Relaxed structures: I-42m V3S(110) on Fm-3m Al(100)

4 cells of V3S(110) on 15 of Al(100), with [001] along [01-2]; the film is strained by +0.5% and −1.6% in the plane and +0.7% along its normal. The learned potential PET-MAD placed the film on the substrate, for up to three pairs of terminations. DFT then relaxed up to 6 Å on each side of the interface, with the rest of the substrate held and the rest of the film rigid, and the same atoms of each slab alone.

The interface (90 Al, 32 S and 96 V atoms), relaxed in r2SCAN+rVV10:
218
Lattice="2.8127 8.4381 0 -14.0635 0 0 0 0 38.4" pbc="T T F"
Al -12.659 1.403 7.344
Al -9.847 1.403 7.344
Al -7.034 1.403 7.344
Al -4.221 1.403 7.344
Al -1.409 1.403 7.344
Al -9.847 4.216 7.344
Al -7.034 4.216 7.344
Al -4.221 4.216 7.344
Al -1.409 4.216 7.344
Al 1.404 4.216 7.344
Al -9.847 7.028 7.344
Al -7.034 7.028 7.344
Al -4.221 7.028 7.344
Al -1.409 7.028 7.344
Al 1.404 7.028 7.344
Al -11.253 2.811 9.374
Al -8.441 2.811 9.374
Al -5.628 2.811 9.374
Al -2.815 2.811 9.374
Al -0.002 2.811 9.374
Al -11.253 5.624 9.374
Al -8.441 5.624 9.374
Al -5.628 5.624 9.374
Al -2.815 5.624 9.374
Al -0.002 5.624 9.374
Al -8.441 8.436 9.374
Al -5.628 8.436 9.374
Al -2.815 8.436 9.374
Al -0.002 8.436 9.374
Al 2.81 8.436 9.374
Al -12.657 1.406 11.388
Al -9.845 1.406 11.388
Al -7.032 1.406 11.388
Al -4.219 1.406 11.388
Al -1.407 1.406 11.388
Al -9.845 4.219 11.388
Al -7.032 4.219 11.388
Al -4.219 4.219 11.388
Al -1.407 4.219 11.388
Al 1.406 4.219 11.388
Al -9.845 7.032 11.388
Al -7.032 7.032 11.388
Al -4.219 7.032 11.388
Al -1.407 7.032 11.388
Al 1.406 7.032 11.388
Al -11.241 0.007 13.343
Al -11.24 2.849 13.347
Al -0.047 2.849 13.322
Al -8.434 0.017 13.377
Al -5.597 0.014 13.395
Al -2.831 -0.001 13.378
Al -8.43 2.801 13.363
Al -5.593 2.783 13.355
Al -2.822 2.837 13.402
Al -11.223 5.632 13.398
Al -8.422 5.641 13.381
Al -2.829 5.625 13.389
Al -0.008 5.606 13.374
Al -5.595 5.655 13.361
Al 2.764 8.397 13.366
Al -12.753 1.443 15.117
Al -6.91 4.238 15.222
Al -1.39 7.015 15.349
Al -1.495 1.401 15.409
Al -9.844 1.475 15.386
Al -7.012 1.454 15.413
Al -12.639 4.198 15.434
Al -9.795 4.196 15.385
Al -1.409 4.209 15.431
Al 1.374 6.937 15.35
Al -7.075 7.136 15.405
Al -4.228 7.101 15.367
Al -4.22 1.471 15.461
Al -4.193 4.207 15.453
Al -9.803 7.057 15.481
Al -11.73 0.967 17.331
Al 0.051 2.61 17.282
Al -2.854 5.686 17.264
Al -5.659 5.916 17.336
Al -0.017 8.294 17.287
Al 2.652 8.301 17.29
Al -5.547 0.059 17.352
Al -11.118 5.544 17.375
Al -8.495 0.296 17.452
Al -8.043 4.46 17.456
Al -5.722 2.889 17.58
Al 0.082 5.394 17.675
Al -2.808 3.009 17.919
Al -10.188 3.054 18.1
Al -8.17 7.062 18.116
V -3.737 0.868 19.498
V -13.299 0.681 19.621
V -10.671 0.829 19.595
V -4.826 4.844 19.592
V -9.325 5.08 19.592
V 1.114 7.549 19.561
V -6.343 0.691 19.717
V -0.325 3.375 19.719
V -11.952 4.865 19.737
V -2.233 5.043 19.656
V -5.891 7.495 19.714
V -7.386 3.31 19.752
S -3.694 6.816 20.131
S -1.451 1.322 20.185
S -12.2 2.594 20.194
S -5.182 2.602 20.233
S -0.055 5.626 20.234
S -10.8 6.827 20.202
S -8.491 1.317 20.255
S -7.036 5.511 20.269
V -2.943 3.037 20.748
V -9.986 3.05 20.83
V -8.568 7.255 20.798
V -1.53 7.347 20.783
V -2.522 0.478 22.106
V -11.893 1.249 22.12
V -4.841 1.252 22.13
V -7.47 2.186 22.148
V -0.45 2.191 22.113
V -12.526 3.864 22.12
V -5.496 3.885 22.118
V -1.13 4.698 22.141
V -10.484 5.476 22.128
V -3.447 5.485 22.111
V 0.969 6.409 22.137
V -11.12 8.097 22.106
V -4.08 8.076 22.096
V -9.563 0.463 22.153
V -8.164 4.696 22.153
V -6.07 6.417 22.155
V -9.993 3.084 23.329
V -2.959 3.093 23.311
V -8.587 7.304 23.322
V -1.552 7.303 23.321
S -1.505 1.387 24.029
S -12.183 2.597 24.033
S -5.15 2.6 24.027
S -0.094 5.607 24.043
S -10.78 6.819 24.027
S -3.745 6.819 24.023
S -8.535 1.388 24.052
S -7.127 5.605 24.055
V -13.325 0.63 24.489
V -6.285 0.628 24.494
V -7.383 3.343 24.5
V -0.356 3.342 24.491
V -4.88 4.849 24.492
V -11.915 4.853 24.496
V -5.976 7.564 24.498
V 1.047 7.565 24.489
V -10.701 0.969 24.774
V -3.669 0.969 24.774
V -9.295 5.188 24.774
V -2.263 5.188 24.774
V -9.995 3.076 26.129
V -2.964 3.076 26.129
V -8.589 7.295 26.129
V -1.558 7.295 26.129
V -8.09 1.243 26.396
V -1.058 1.243 26.396
V -12.611 2.727 26.393
V -5.579 2.727 26.393
V -6.684 5.462 26.396
V 0.348 5.462 26.396
V -11.204 6.946 26.393
V -4.173 6.946 26.393
S -12.872 0.486 26.821
S -5.841 0.486 26.821
S -7.838 3.512 26.812
S -0.806 3.512 26.812
S -11.466 4.706 26.821
S -4.434 4.706 26.821
S -6.432 7.731 26.812
S 0.6 7.731 26.812
V -10.68 1.018 27.532
V -3.648 1.018 27.532
V -9.273 5.237 27.532
V -2.241 5.237 27.532
V -8.258 0.034 28.76
V -1.226 0.034 28.76
V -13.198 1.678 28.765
V -6.166 1.678 28.765
V -8.818 2.634 28.767
V -1.786 2.634 28.767
V -11.189 3.424 28.772
V -4.158 3.424 28.772
V -6.851 4.253 28.76
V 0.18 4.253 28.76
V -11.792 5.897 28.765
V -4.76 5.897 28.765
V -7.412 6.853 28.767
V -0.38 6.853 28.767
V -9.783 7.643 28.772
V -2.751 7.643 28.772
V -10.691 0.968 30.027
V -3.66 0.968 30.027
V -9.285 5.187 30.027
V -2.253 5.187 30.027
V -8.012 1.255 30.824
V -0.98 1.255 30.824
V -12.664 2.803 30.826
V -5.632 2.803 30.826
V -6.606 5.474 30.824
V 0.426 5.474 30.824
V -11.258 7.022 30.826
V -4.226 7.022 30.826
S -12.813 0.53 31.006
S -5.782 0.53 31.006
S -7.849 3.565 31.009
S -0.817 3.565 31.009
S -11.407 4.749 31.006
S -4.375 4.749 31.006
S -6.443 7.784 31.009
S 0.589 7.784 31.009
V -10.051 2.887 31.135
V -3.019 2.887 31.135
V -8.645 7.106 31.135
V -1.613 7.106 31.135

The strained slab of I-42m V3S(110) alone (32 S and 96 V atoms), relaxed in r2SCAN+rVV10:
128
Lattice="2.8127 8.4381 0 -14.0635 0 0 0 0 25.6" pbc="T T F"
V -10.802 0.811 7.165
V -3.77 0.811 7.165
S -8.602 1.448 7.237
S -1.57 1.448 7.237
S -12.18 2.641 7.24
S -5.148 2.641 7.24
V -9.395 5.03 7.165
V -2.364 5.03 7.165
S -7.196 5.668 7.237
S -0.164 5.668 7.237
S -10.774 6.86 7.24
S -3.742 6.86 7.24
V -13.442 0.689 7.297
V -6.41 0.689 7.297
V -7.36 3.349 7.294
V -0.328 3.349 7.294
V -12.036 4.908 7.297
V -5.004 4.908 7.297
V -5.953 7.568 7.294
V 1.078 7.568 7.294
V -10.047 3.073 8.171
V -3.016 3.073 8.171
V -8.641 7.292 8.171
V -1.609 7.292 8.171
V -7.587 2.189 9.435
V -0.555 2.189 9.435
V -12.549 3.844 9.434
V -5.517 3.844 9.434
V -6.181 6.408 9.435
V 0.851 6.408 9.435
V -11.143 8.063 9.434
V -4.111 8.063 9.434
V -9.599 0.519 9.454
V -2.567 0.519 9.454
V -11.937 1.298 9.452
V -4.906 1.298 9.452
V -8.193 4.738 9.454
V -1.161 4.738 9.454
V -10.531 5.518 9.452
V -3.499 5.518 9.452
V -10.029 3.135 10.679
V -2.997 3.135 10.679
V -8.622 7.354 10.679
V -1.59 7.354 10.679
S -8.587 1.427 11.389
S -1.555 1.427 11.389
S -12.209 2.633 11.384
S -5.177 2.633 11.384
S -7.18 5.646 11.389
S -0.149 5.646 11.389
S -10.803 6.852 11.384
S -3.771 6.852 11.384
V -13.367 0.672 11.841
V -6.335 0.672 11.841
V -7.425 3.38 11.841
V -0.393 3.38 11.841
V -11.961 4.891 11.841
V -4.929 4.891 11.841
V -6.018 7.599 11.841
V 1.013 7.599 11.841
V -10.742 1.003 12.126
V -3.71 1.003 12.126
V -9.336 5.222 12.126
V -2.304 5.222 12.126
V -10.036 3.11 13.482
V -3.005 3.11 13.482
V -8.63 7.329 13.482
V -1.598 7.329 13.482
V -8.131 1.277 13.749
V -1.099 1.277 13.749
V -12.652 2.761 13.746
V -5.62 2.761 13.746
V -6.725 5.496 13.749
V 0.307 5.496 13.749
V -11.245 6.98 13.746
V -4.214 6.98 13.746
S -12.913 0.521 14.173
S -5.882 0.521 14.173
S -7.879 3.546 14.165
S -0.847 3.546 14.165
S -11.507 4.74 14.173
S -4.475 4.74 14.173
S -6.473 7.765 14.165
S 0.559 7.765 14.165
V -10.72 1.052 14.884
V -3.689 1.052 14.884
V -9.314 5.272 14.884
V -2.282 5.272 14.884
V -8.299 0.068 16.112
V -1.267 0.068 16.112
V -13.239 1.712 16.118
V -6.207 1.712 16.118
V -8.859 2.668 16.119
V -1.827 2.668 16.119
V -11.23 3.458 16.125
V -4.198 3.458 16.125
V -6.892 4.287 16.112
V 0.139 4.287 16.112
V -11.832 5.931 16.118
V -4.801 5.931 16.118
V -7.452 6.887 16.119
V -0.421 6.887 16.119
V -9.824 7.677 16.125
V -2.792 7.677 16.125
V -10.732 1.002 17.379
V -3.7 1.002 17.379
V -9.326 5.221 17.379
V -2.294 5.221 17.379
V -8.053 1.289 18.176
V -1.021 1.289 18.176
V -12.705 2.838 18.179
V -5.673 2.838 18.179
V -6.646 5.508 18.176
V 0.385 5.508 18.176
V -11.299 7.057 18.179
V -4.267 7.057 18.179
S -12.854 0.564 18.358
S -5.823 0.564 18.358
S -7.89 3.599 18.362
S -0.858 3.599 18.362
S -11.448 4.783 18.358
S -4.416 4.783 18.358
S -6.484 7.818 18.362
S 0.548 7.818 18.362
V -10.092 2.921 18.487
V -3.06 2.921 18.487
V -8.685 7.14 18.487
V -1.654 7.14 18.487
